Relaxed structures from a DFT study of the reaction Mg (adatom) + In (top layer) → Mg (top layer) + In (adatom) (incorporation of an adatom) on clean InN(11-20)

They can include metastable forms and reference structures, such as a clean host or a free molecule. Learned potentials proposed many of the starting structures, and made any amorphous part.

A slab (H16In40MgN40), relaxed in r2SCAN+rVV10 with the first 32 atoms held:
97
Lattice="12.2549 0 0 0 11.4112 0 0 0 22.5" pbc="T T F"
H 4.277 2.294 6
H 10.405 2.294 6
H 1.85 5.147 6
H 7.978 5.147 6
H 4.277 8 6
H 10.405 8 6
H 1.85 10.852 6
H 7.978 10.852 6
H 1.5 2.487 6.607
H 7.627 2.487 6.607
H 4.628 5.34 6.607
H 10.755 5.34 6.607
H 1.5 8.193 6.607
H 7.627 8.193 6.607
H 4.628 11.046 6.607
H 10.755 11.046 6.607
In 1.021 0 7.436
In 7.149 0 7.436
N 1.021 2.165 7.436
N 7.149 2.165 7.436
In 5.106 2.853 7.436
In 11.234 2.853 7.436
N 5.106 5.018 7.436
N 11.234 5.018 7.436
In 1.021 5.706 7.436
In 7.149 5.706 7.436
N 1.021 7.87 7.436
N 7.149 7.87 7.436
In 5.106 8.558 7.436
In 11.234 8.558 7.436
N 5.106 10.723 7.436
N 11.234 10.723 7.436
In 4.055 0.038 9.194
In 10.191 0.032 9.198
N 4.112 2.201 9.229
N 10.24 2.196 9.228
In 2.068 2.891 9.196
In 8.206 2.889 9.19
N 2.01 5.054 9.232
N 8.147 5.053 9.225
In 4.047 5.743 9.191
In 10.192 5.753 9.198
N 4.108 7.905 9.228
N 10.251 7.915 9.244
In 2.063 8.598 9.201
In 8.208 8.593 9.193
N 2.018 10.76 9.229
N 8.144 10.755 9.23
In 1.01 0.045 10.982
In 7.135 0.048 10.97
N 1.049 2.214 10.966
N 7.17 2.215 10.962
In 5.122 2.898 10.974
In 11.253 2.893 10.976
N 5.067 5.067 10.974
N 11.209 5.059 10.965
In 7.116 5.745 10.953
In 0.997 5.754 10.983
N 1.062 7.918 10.979
N 7.146 7.913 10.968
In 5.098 8.611 10.978
In 11.266 8.601 11.023
N 5.087 10.775 10.969
N 11.22 10.768 10.959
N 10.218 2.18 12.75
N 8.173 5.056 12.728
In 8.222 8.595 12.71
In 4.071 0.036 12.787
In 10.229 0.007 12.795
N 4.084 2.196 12.754
In 2.05 2.899 12.79
In 8.208 2.889 12.764
N 2.008 5.061 12.779
In 4.028 5.751 12.782
In 10.21 5.765 12.78
N 4.084 7.911 12.782
N 10.233 7.918 12.783
In 2.006 8.604 12.838
N 8.17 10.748 12.758
N 2.057 10.758 12.757
In 0.848 0.16 14.331
In 6.995 0.206 14.313
In 5.259 3.022 14.321
In 11.426 2.995 14.325
In 6.955 5.786 14.284
In 5.277 8.73 14.324
In 0.797 5.907 14.355
N 7.181 2.247 14.536
N 11.166 5.031 14.547
N 5.111 10.765 14.549
N 11.222 10.771 14.54
N 1.085 2.207 14.557
N 5.039 5.072 14.555
N 0.989 7.941 14.566
N 7.214 7.873 14.595
In 11.248 8.664 14.679
Mg 8.748 8.122 15.845

A slab (H16In40MgN40), relaxed in r2SCAN+rVV10 with the first 32 atoms held:
97
Lattice="12.2549 0 0 0 11.4112 0 0 0 22.5" pbc="T T F"
H 4.277 2.294 6
H 10.405 2.294 6
H 1.85 5.147 6
H 7.978 5.147 6
H 4.277 8 6
H 10.405 8 6
H 1.85 10.852 6
H 7.978 10.852 6
H 1.5 2.487 6.607
H 7.627 2.487 6.607
H 4.628 5.34 6.607
H 10.755 5.34 6.607
H 1.5 8.193 6.607
H 7.627 8.193 6.607
H 4.628 11.046 6.607
H 10.755 11.046 6.607
In 1.021 0 7.436
In 7.149 0 7.436
N 1.021 2.165 7.436
N 7.149 2.165 7.436
In 5.106 2.853 7.436
In 11.234 2.853 7.436
N 5.106 5.018 7.436
N 11.234 5.018 7.436
In 1.021 5.706 7.436
In 7.149 5.706 7.436
N 1.021 7.87 7.436
N 7.149 7.87 7.436
In 5.106 8.558 7.436
In 11.234 8.558 7.436
N 5.106 10.723 7.436
N 11.234 10.723 7.436
In 4.06 0.038 9.196
In 10.177 0.037 9.189
N 4.117 2.2 9.234
N 10.235 2.201 9.225
In 2.08 2.891 9.191
In 8.191 2.9 9.198
N 2.018 5.053 9.228
N 8.132 5.062 9.245
In 4.064 5.744 9.2
In 10.174 5.74 9.193
N 4.109 7.907 9.228
N 10.238 7.902 9.23
In 2.073 8.598 9.194
In 8.191 8.59 9.198
N 2.016 10.76 9.229
N 8.142 10.755 9.228
In 1.005 0.046 10.973
In 7.129 0.04 10.976
N 1.059 2.216 10.973
N 7.174 2.207 10.965
In 5.13 2.901 10.984
In 11.265 2.892 10.953
N 5.065 5.065 10.978
N 11.236 5.06 10.969
In 7.116 5.748 11.024
In 1.029 5.759 10.978
N 1.041 7.923 10.968
N 7.162 7.915 10.958
In 5.118 8.602 10.982
In 11.247 8.606 10.97
N 5.078 10.771 10.968
N 11.211 10.774 10.961
N 10.209 2.203 12.73
In 10.161 5.743 12.712
N 8.164 10.737 12.748
In 4.077 0.045 12.792
In 10.174 0.035 12.764
N 4.118 2.207 12.779
In 2.099 2.898 12.78
In 8.172 2.912 12.781
N 2.043 5.058 12.781
N 8.15 5.065 12.784
In 4.122 5.751 12.837
N 4.07 7.905 12.755
N 10.213 7.895 12.759
In 2.057 8.596 12.787
In 8.154 8.564 12.796
N 2.042 10.756 12.755
In 6.956 0.141 14.323
In 0.867 0.17 14.322
In 11.428 2.935 14.284
In 0.851 5.877 14.324
In 5.278 8.717 14.33
In 11.391 8.764 14.312
In 5.33 3.054 14.355
N 7.216 2.177 14.547
N 1.019 7.912 14.549
N 7.16 7.918 14.54
N 11.2 10.805 14.536
N 1.088 2.221 14.553
N 11.168 5.022 14.598
N 5.138 5.087 14.566
N 5.042 10.764 14.558
In 7.135 5.81 14.679
Mg 9.633 5.27 15.85

A slab (H16In40MgN40), relaxed in r2SCAN+rVV10 with the first 32 atoms held:
97
Lattice="12.2549 0 0 0 11.4112 0 0 0 22.5" pbc="T T F"
H 4.277 2.294 6
H 10.405 2.294 6
H 1.85 5.147 6
H 7.978 5.147 6
H 4.277 8 6
H 10.405 8 6
H 1.85 10.852 6
H 7.978 10.852 6
H 1.5 2.487 6.607
H 7.627 2.487 6.607
H 4.628 5.34 6.607
H 10.755 5.34 6.607
H 1.5 8.193 6.607
H 7.627 8.193 6.607
H 4.628 11.046 6.607
H 10.755 11.046 6.607
In 1.021 0 7.436
In 7.149 0 7.436
N 1.021 2.165 7.436
N 7.149 2.165 7.436
In 5.106 2.853 7.436
In 11.234 2.853 7.436
N 5.106 5.018 7.436
N 11.234 5.018 7.436
In 1.021 5.706 7.436
In 7.149 5.706 7.436
N 1.021 7.87 7.436
N 7.149 7.87 7.436
In 5.106 8.558 7.436
In 11.234 8.558 7.436
N 5.106 10.723 7.436
N 11.234 10.723 7.436
In 4.055 0.032 9.193
In 10.185 0.036 9.194
N 4.107 2.198 9.226
N 10.24 2.2 9.229
In 2.069 2.891 9.195
In 8.2 2.89 9.192
N 2.013 5.055 9.236
N 8.142 5.052 9.229
In 10.181 5.748 9.191
In 4.054 5.754 9.19
N 4.123 7.913 9.244
N 10.238 7.908 9.229
In 2.075 8.592 9.201
In 8.195 8.598 9.195
N 2.013 10.756 9.229
N 8.145 10.761 9.227
In 1.004 0.038 10.978
In 7.13 0.045 10.971
N 1.04 2.209 10.966
N 7.172 2.213 10.963
In 5.124 2.881 10.969
In 11.248 2.899 10.975
N 5.087 5.052 10.968
N 11.193 5.067 10.974
In 0.985 5.756 10.975
In 7.129 5.764 10.965
N 1.038 7.919 10.974
N 7.172 7.923 10.964
In 5.125 8.614 11.02
In 11.242 8.602 10.983
N 5.083 10.781 10.964
N 11.212 10.77 10.965
In 4.046 5.771 12.712
N 8.17 10.774 12.75
In 4.076 0.009 12.794
In 10.198 0.037 12.779
N 4.082 2.193 12.753
N 10.213 2.199 12.756
In 2.053 2.884 12.78
In 8.182 2.877 12.785
N 2.031 5.048 12.763
N 8.124 5.038 12.762
In 10.161 5.752 12.783
N 4.107 7.919 12.79
N 10.19 7.91 12.761
In 2.073 8.589 12.793
In 8.145 8.618 12.804
N 2.035 10.754 12.764
In 6.963 0.138 14.327
In 0.846 0.172 14.333
In 5.276 2.962 14.325
In 11.405 3.016 14.328
In 0.802 5.868 14.32
In 6.982 5.923 14.313
In 11.397 8.731 14.324
N 11.161 5.054 14.541
N 7.123 7.95 14.533
N 11.196 10.774 14.547
N 1.061 2.218 14.555
N 7.185 2.198 14.552
N 5.03 5.038 14.588
N 1.047 7.905 14.554
N 5.068 10.766 14.55
In 5.103 8.683 14.657
Mg 4.161 6.302 15.871

A slab (H16In40MgN40), relaxed in r2SCAN+rVV10 with the first 32 atoms held:
97
Lattice="12.2549 0 0 0 11.4112 0 0 0 22.5" pbc="T T F"
H 4.277 2.294 6
H 10.405 2.294 6
H 1.85 5.147 6
H 7.978 5.147 6
H 4.277 8 6
H 10.405 8 6
H 1.85 10.852 6
H 7.978 10.852 6
H 1.5 2.487 6.607
H 7.627 2.487 6.607
H 4.628 5.34 6.607
H 10.755 5.34 6.607
H 1.5 8.193 6.607
H 7.627 8.193 6.607
H 4.628 11.046 6.607
H 10.755 11.046 6.607
In 1.021 0 7.436
In 7.149 0 7.436
N 1.021 2.165 7.436
N 7.149 2.165 7.436
In 5.106 2.853 7.436
In 11.234 2.853 7.436
N 5.106 5.018 7.436
N 11.234 5.018 7.436
In 1.021 5.706 7.436
In 7.149 5.706 7.436
N 1.021 7.87 7.436
N 7.149 7.87 7.436
In 5.106 8.558 7.436
In 11.234 8.558 7.436
N 5.106 10.723 7.436
N 11.234 10.723 7.436
In 4.055 0.037 9.192
In 10.186 0.038 9.195
N 4.113 2.199 9.229
N 10.242 2.202 9.236
In 2.074 2.895 9.191
In 8.201 2.901 9.19
N 2.017 5.055 9.229
N 8.132 5.06 9.243
In 4.06 5.745 9.195
In 10.18 5.739 9.201
N 4.11 7.908 9.227
N 10.241 7.903 9.23
In 2.07 8.595 9.194
In 8.2 8.59 9.193
N 2.015 10.759 9.229
N 8.148 10.756 9.226
In 1.007 0.046 10.975
In 7.131 0.028 10.969
N 1.062 2.214 10.974
N 7.168 2.199 10.968
In 5.126 2.911 10.965
In 11.27 2.903 10.975
N 5.082 5.07 10.964
N 11.217 5.067 10.974
In 1.013 5.749 10.983
In 7.13 5.761 11.02
N 1.044 7.917 10.965
N 7.172 7.928 10.964
In 5.125 8.604 10.971
In 11.251 8.597 10.978
N 5.083 10.772 10.964
N 11.215 10.768 10.966
In 8.209 2.918 12.711
N 4.085 7.921 12.75
In 4.073 0.024 12.785
In 10.202 0.032 12.779
N 4.131 2.186 12.762
N 10.224 2.195 12.762
In 2.094 2.899 12.783
N 2.065 5.058 12.76
N 8.148 5.066 12.789
In 10.183 5.736 12.793
In 4.11 5.765 12.804
N 10.22 7.901 12.764
In 2.057 8.596 12.779
In 8.179 8.567 12.794
N 2.042 10.757 12.757
N 8.173 10.752 12.753
In 6.979 0.11 14.325
In 0.851 0.163 14.328
In 11.452 3.015 14.32
In 5.273 3.07 14.313
In 0.858 5.878 14.325
In 5.292 8.697 14.327
In 11.409 8.731 14.334
N 1.094 2.202 14.541
N 5.131 5.097 14.534
N 1.059 7.921 14.547
N 7.226 2.186 14.588
N 11.208 5.052 14.554
N 7.187 7.913 14.55
N 5.071 10.757 14.552
N 11.194 10.776 14.555
In 7.153 5.83 14.658
Mg 8.096 3.452 15.868

A slab (H16In40MgN40), relaxed in r2SCAN+rVV10 with the first 32 atoms held:
97
Lattice="12.2549 0 0 0 11.4112 0 0 0 22.5" pbc="T T F"
H 4.277 2.294 6
H 10.405 2.294 6
H 1.85 5.147 6
H 7.978 5.147 6
H 4.277 8 6
H 10.405 8 6
H 1.85 10.852 6
H 7.978 10.852 6
H 1.5 2.487 6.607
H 7.627 2.487 6.607
H 4.628 5.34 6.607
H 10.755 5.34 6.607
H 1.5 8.193 6.607
H 7.627 8.193 6.607
H 4.628 11.046 6.607
H 10.755 11.046 6.607
In 1.021 0 7.436
In 7.149 0 7.436
N 1.021 2.165 7.436
N 7.149 2.165 7.436
In 5.106 2.853 7.436
In 11.234 2.853 7.436
N 5.106 5.018 7.436
N 11.234 5.018 7.436
In 1.021 5.706 7.436
In 7.149 5.706 7.436
N 1.021 7.87 7.436
N 7.149 7.87 7.436
In 5.106 8.558 7.436
In 11.234 8.558 7.436
N 5.106 10.723 7.436
N 11.234 10.723 7.436
In 4.057 0.041 9.197
In 10.188 0.039 9.198
N 4.113 2.2 9.232
N 10.243 2.201 9.232
In 2.072 2.891 9.196
In 8.2 2.895 9.194
N 2.014 5.053 9.226
N 8.142 5.057 9.225
In 4.056 5.739 9.194
In 10.183 5.742 9.197
N 4.11 7.905 9.225
N 10.249 7.909 9.242
In 2.071 8.597 9.193
In 8.205 8.594 9.186
N 2.016 10.76 9.232
N 8.145 10.756 9.232
In 1.011 0.048 10.983
In 7.131 0.057 10.974
N 1.052 2.213 10.973
N 7.177 2.217 10.966
In 5.122 2.891 10.988
In 11.258 2.902 10.979
N 5.074 5.056 10.954
N 11.216 5.07 10.966
In 7.128 5.723 10.991
In 1.008 5.752 10.975
N 1.063 7.922 10.977
N 7.16 7.905 10.952
In 5.119 8.613 10.962
In 11.272 8.606 10.991
N 5.083 10.778 10.975
N 11.216 10.773 10.971
In 8.206 8.592 12.697
In 4.078 0.034 12.812
In 10.193 0.046 12.782
N 4.11 2.194 12.787
N 10.215 2.205 12.758
In 2.08 2.896 12.788
In 8.19 2.938 12.779
N 2.034 5.054 12.751
N 8.15 5.084 12.766
In 4.08 5.729 12.796
In 10.171 5.742 12.772
N 4.118 7.899 12.752
N 10.237 7.915 12.785
In 2.083 8.599 12.795
N 8.162 10.745 12.762
N 2.045 10.761 12.772
In 0.841 0.197 14.327
In 6.951 0.208 14.306
In 11.405 3.042 14.326
In 5.295 3.121 14.342
Mg 6.984 5.807 14.251
In 0.84 5.872 14.321
In 5.323 8.655 14.319
In 11.45 8.732 14.392
N 1.056 2.234 14.547
N 7.18 2.23 14.531
N 5.136 5.149 14.512
N 7.257 7.818 14.543
N 5.109 10.691 14.543
N 11.198 10.782 14.543
N 11.176 5.086 14.554
N 1.092 7.909 14.552
In 8.816 8.163 15.931

A slab (H16In40MgN40), relaxed in r2SCAN+rVV10 with the first 32 atoms held:
97
Lattice="12.2549 0 0 0 11.4112 0 0 0 22.5" pbc="T T F"
H 4.277 2.294 6
H 10.405 2.294 6
H 1.85 5.147 6
H 7.978 5.147 6
H 4.277 8 6
H 10.405 8 6
H 1.85 10.852 6
H 7.978 10.852 6
H 1.5 2.487 6.607
H 7.627 2.487 6.607
H 4.628 5.34 6.607
H 10.755 5.34 6.607
H 1.5 8.193 6.607
H 7.627 8.193 6.607
H 4.628 11.046 6.607
H 10.755 11.046 6.607
In 1.021 0 7.436
In 7.149 0 7.436
N 1.021 2.165 7.436
N 7.149 2.165 7.436
In 5.106 2.853 7.436
In 11.234 2.853 7.436
N 5.106 5.018 7.436
N 11.234 5.018 7.436
In 1.021 5.706 7.436
In 7.149 5.706 7.436
N 1.021 7.87 7.436
N 7.149 7.87 7.436
In 5.106 8.558 7.436
In 11.234 8.558 7.436
N 5.106 10.723 7.436
N 11.234 10.723 7.436
In 4.05 0.041 9.185
In 10.182 0.041 9.192
N 4.113 2.199 9.237
N 10.239 2.202 9.233
In 2.069 2.893 9.198
In 8.197 2.901 9.199
N 2.013 5.055 9.229
N 8.136 5.06 9.237
In 4.057 5.741 9.192
In 10.18 5.738 9.198
N 4.104 7.906 9.219
N 10.242 7.904 9.226
In 2.067 8.598 9.193
In 8.201 8.586 9.195
N 2.008 10.763 9.244
N 8.145 10.753 9.225
N 5.085 5.067 10.949
In 5.141 8.586 10.949
In 0.981 0.054 10.988
In 7.144 0.055 10.963
N 1.044 2.218 10.974
N 7.179 2.216 10.977
In 5.133 2.909 10.98
In 11.244 2.902 10.985
N 11.21 5.066 10.971
In 7.146 5.733 11.027
In 0.999 5.751 10.977
N 1.039 7.923 10.963
N 7.18 7.909 10.961
In 11.244 8.603 10.973
N 5.096 10.76 10.955
N 11.192 10.775 10.978
In 4.052 0.051 12.693
N 4.069 7.919 12.714
In 10.164 0.04 12.791
N 4.111 2.196 12.783
N 10.21 2.2 12.776
In 2.074 2.902 12.784
In 8.182 2.926 12.807
N 2.048 5.061 12.75
N 8.149 5.067 12.81
In 4.095 5.742 12.787
In 10.167 5.737 12.789
N 10.234 7.901 12.754
In 2.051 8.607 12.769
In 8.189 8.556 12.801
N 8.134 10.734 12.755
N 2.026 10.775 12.788
In 6.958 0.141 14.31
In 5.311 3.146 14.328
In 11.418 3.054 14.325
In 0.864 5.895 14.323
Mg 7.047 5.874 14.344
In 5.355 8.53 14.274
In 11.415 8.721 14.327
In 0.789 0.183 14.373
N 1.063 2.224 14.544
N 7.14 2.164 14.541
N 11.213 5.091 14.549
N 5.173 5.166 14.495
N 5.02 10.659 14.548
N 11.158 10.757 14.549
N 1.087 7.944 14.564
N 7.245 7.861 14.552
In 3.433 10.989 15.949

A slab (H16In40MgN40), relaxed in r2SCAN+rVV10 with the first 32 atoms held:
97
Lattice="12.2549 0 0 0 11.4112 0 0 0 22.5" pbc="T T F"
H 4.277 2.294 6
H 10.405 2.294 6
H 1.85 5.147 6
H 7.978 5.147 6
H 4.277 8 6
H 10.405 8 6
H 1.85 10.852 6
H 7.978 10.852 6
H 1.5 2.487 6.607
H 7.627 2.487 6.607
H 4.628 5.34 6.607
H 10.755 5.34 6.607
H 1.5 8.193 6.607
H 7.627 8.193 6.607
H 4.628 11.046 6.607
H 10.755 11.046 6.607
In 1.021 0 7.436
In 7.149 0 7.436
N 1.021 2.165 7.436
N 7.149 2.165 7.436
In 5.106 2.853 7.436
In 11.234 2.853 7.436
N 5.106 5.018 7.436
N 11.234 5.018 7.436
In 1.021 5.706 7.436
In 7.149 5.706 7.436
N 1.021 7.87 7.436
N 7.149 7.87 7.436
In 5.106 8.558 7.436
In 11.234 8.558 7.436
N 5.106 10.723 7.436
N 11.234 10.723 7.436
In 4.054 0.033 9.194
In 10.187 0.041 9.192
N 4.113 2.195 9.231
N 10.247 2.206 9.245
In 2.074 2.895 9.193
In 8.204 2.901 9.186
N 2.015 5.055 9.23
N 8.138 5.058 9.241
In 4.06 5.746 9.199
In 10.184 5.74 9.202
N 4.108 7.908 9.226
N 10.242 7.905 9.228
In 2.069 8.594 9.195
In 8.2 8.588 9.192
N 2.013 10.758 9.23
N 8.15 10.756 9.219
In 7.121 0.031 10.949
In 1.005 0.052 10.974
N 1.069 2.22 10.981
N 7.165 2.2 10.96
In 5.12 2.911 10.971
In 11.274 2.907 10.99
N 5.079 5.069 10.967
N 11.217 5.069 10.976
In 1.014 5.751 10.986
In 7.134 5.752 11.016
N 1.044 7.919 10.966
N 7.169 7.92 10.951
In 5.121 8.59 10.979
In 11.251 8.601 10.974
N 5.075 10.763 10.968
N 11.214 10.775 10.963
In 8.21 2.946 12.687
N 8.178 10.756 12.717
In 4.054 0.018 12.788
In 10.198 0.045 12.767
N 4.143 2.179 12.779
N 10.228 2.211 12.79
In 2.104 2.898 12.795
N 2.056 5.056 12.768
N 8.143 5.069 12.806
In 4.107 5.745 12.829
In 10.169 5.747 12.788
N 4.075 7.907 12.754
N 10.218 7.912 12.751
In 2.057 8.599 12.783
In 8.169 8.567 12.794
N 2.022 10.76 12.76
In 6.934 0.036 14.268
In 0.829 0.168 14.332
In 5.303 3.091 14.322
In 0.85 5.902 14.319
Mg 7.011 5.915 14.304
In 5.313 8.662 14.334
In 11.389 8.743 14.328
In 11.468 3.04 14.366
N 1.099 2.201 14.546
N 5.199 5.099 14.521
N 11.204 5.08 14.544
N 7.198 7.882 14.523
N 7.232 2.132 14.557
N 1.044 7.944 14.551
N 5.029 10.731 14.558
N 11.162 10.792 14.562
In 8.835 2.432 15.952

A slab (H16In40MgN40), relaxed in r2SCAN+rVV10 with the first 32 atoms held:
97
Lattice="12.2549 0 0 0 11.4112 0 0 0 22.5" pbc="T T F"
H 4.277 2.294 6
H 10.405 2.294 6
H 1.85 5.147 6
H 7.978 5.147 6
H 4.277 8 6
H 10.405 8 6
H 1.85 10.852 6
H 7.978 10.852 6
H 1.5 2.487 6.607
H 7.627 2.487 6.607
H 4.628 5.34 6.607
H 10.755 5.34 6.607
H 1.5 8.193 6.607
H 7.627 8.193 6.607
H 4.628 11.046 6.607
H 10.755 11.046 6.607
In 1.021 0 7.436
In 7.149 0 7.436
N 1.021 2.165 7.436
N 7.149 2.165 7.436
In 5.106 2.853 7.436
In 11.234 2.853 7.436
N 5.106 5.018 7.436
N 11.234 5.018 7.436
In 1.021 5.706 7.436
In 7.149 5.706 7.436
N 1.021 7.87 7.436
N 7.149 7.87 7.436
In 5.106 8.558 7.436
In 11.234 8.558 7.436
N 5.106 10.723 7.436
N 11.234 10.723 7.436
In 4.066 0.038 9.201
In 10.177 0.042 9.194
N 4.116 2.199 9.234
N 10.238 2.203 9.23
In 2.079 2.89 9.188
In 8.191 2.897 9.199
N 2.024 5.053 9.218
N 8.133 5.058 9.237
In 4.07 5.745 9.2
In 10.172 5.737 9.195
N 4.12 7.911 9.241
N 10.24 7.901 9.226
In 2.083 8.599 9.181
In 8.194 8.593 9.196
N 2.017 10.759 9.233
N 8.142 10.757 9.23
In 0.994 5.742 10.944
In 7.14 0.04 10.988
In 0.998 0.06 10.966
N 1.045 2.222 10.964
N 7.177 2.204 10.968
In 5.132 2.896 10.987
In 11.245 2.898 10.978
N 5.087 5.062 10.958
N 11.204 5.066 10.974
In 7.141 5.742 11.023
N 1.032 7.914 10.953
N 7.195 7.916 10.97
In 5.153 8.6 10.992
In 11.241 8.616 10.961
N 5.086 10.768 10.972
N 11.206 10.78 10.975
N 2.067 5.068 12.71
In 2.097 8.617 12.679
In 4.087 0.035 12.8
In 10.174 0.036 12.795
N 4.112 2.199 12.779
N 10.205 2.194 12.763
In 2.095 2.9 12.762
In 8.166 2.919 12.794
N 8.127 5.06 12.806
In 10.131 5.733 12.777
In 4.126 5.751 12.805
N 4.099 7.921 12.779
N 10.263 7.896 12.761
In 8.191 8.567 12.824
N 8.161 10.745 12.775
N 2.034 10.763 12.761
In 0.835 5.776 14.248
In 0.844 0.231 14.298
In 6.936 0.171 14.336
In 11.379 3.037 14.318
Mg 7.004 5.849 14.348
In 11.414 8.729 14.314
In 5.296 3.115 14.357
In 5.41 8.665 14.368
N 7.168 2.202 14.544
N 1.05 2.265 14.527
N 5.122 5.142 14.546
N 7.25 7.812 14.531
N 11.236 10.758 14.548
N 11.176 5.09 14.553
N 1.113 7.873 14.558
N 5.051 10.713 14.552
In 2.733 8.176 15.977

A slab (H16In40MgN40), relaxed in r2SCAN+rVV10 with the first 32 atoms held:
97
Lattice="12.2549 0 0 0 11.4112 0 0 0 22.5" pbc="T T F"
H 4.277 2.294 6
H 10.405 2.294 6
H 1.85 5.147 6
H 7.978 5.147 6
H 4.277 8 6
H 10.405 8 6
H 1.85 10.852 6
H 7.978 10.852 6
H 1.5 2.487 6.607
H 7.627 2.487 6.607
H 4.628 5.34 6.607
H 10.755 5.34 6.607
H 1.5 8.193 6.607
H 7.627 8.193 6.607
H 4.628 11.046 6.607
H 10.755 11.046 6.607
In 1.021 0 7.436
In 7.149 0 7.436
N 1.021 2.165 7.436
N 7.149 2.165 7.436
In 5.106 2.853 7.436
In 11.234 2.853 7.436
N 5.106 5.018 7.436
N 11.234 5.018 7.436
In 1.021 5.706 7.436
In 7.149 5.706 7.436
N 1.021 7.87 7.436
N 7.149 7.87 7.436
In 5.106 8.558 7.436
In 11.234 8.558 7.436
N 5.106 10.723 7.436
N 11.234 10.723 7.436
In 4.062 0.036 9.2
In 10.178 0.037 9.19
N 4.113 2.198 9.231
N 10.233 2.201 9.225
In 2.078 2.889 9.193
In 8.187 2.895 9.2
N 2.017 5.052 9.224
N 8.131 5.058 9.241
In 4.062 5.744 9.195
In 10.168 5.746 9.179
N 4.115 7.907 9.232
N 10.244 7.908 9.236
In 2.079 8.599 9.195
In 8.192 8.593 9.202
N 2.016 10.761 9.23
N 8.142 10.756 9.23
N 11.227 5.062 10.945
In 1.014 0.045 10.98
In 7.127 0.034 10.983
N 1.052 2.213 10.972
N 7.164 2.202 10.963
In 5.115 2.888 10.992
In 11.262 2.893 10.956
N 5.058 5.055 10.966
In 7.109 5.743 11.009
In 1.012 5.773 10.956
N 1.058 7.938 10.983
N 7.175 7.915 10.969
In 5.125 8.596 10.991
In 11.262 8.619 10.975
N 5.078 10.764 10.97
N 11.214 10.785 10.966
N 10.199 2.228 12.738
N 2.006 5.051 12.747
In 10.126 5.746 12.661
In 4.093 0.013 12.815
In 10.172 0.06 12.764
N 4.101 2.177 12.783
In 2.087 2.894 12.778
In 8.153 2.919 12.78
N 8.132 5.064 12.789
In 4.074 5.741 12.814
N 4.103 7.907 12.779
N 10.241 7.904 12.766
In 2.09 8.612 12.808
In 8.18 8.57 12.813
N 8.167 10.745 12.759
N 2.039 10.773 12.779
In 0.857 0.226 14.324
In 6.959 0.163 14.336
In 11.374 3.007 14.306
Mg 6.933 5.833 14.271
In 0.845 5.891 14.285
In 11.415 8.804 14.32
In 5.296 3.082 14.351
In 5.399 8.631 14.36
N 7.187 2.199 14.546
N 5.1 5.099 14.519
N 7.276 7.773 14.547
N 5.096 10.679 14.542
N 11.202 10.835 14.532
N 1.04 2.278 14.553
N 11.125 5.095 14.554
N 1.03 7.919 14.553
In 9.926 6.362 15.936
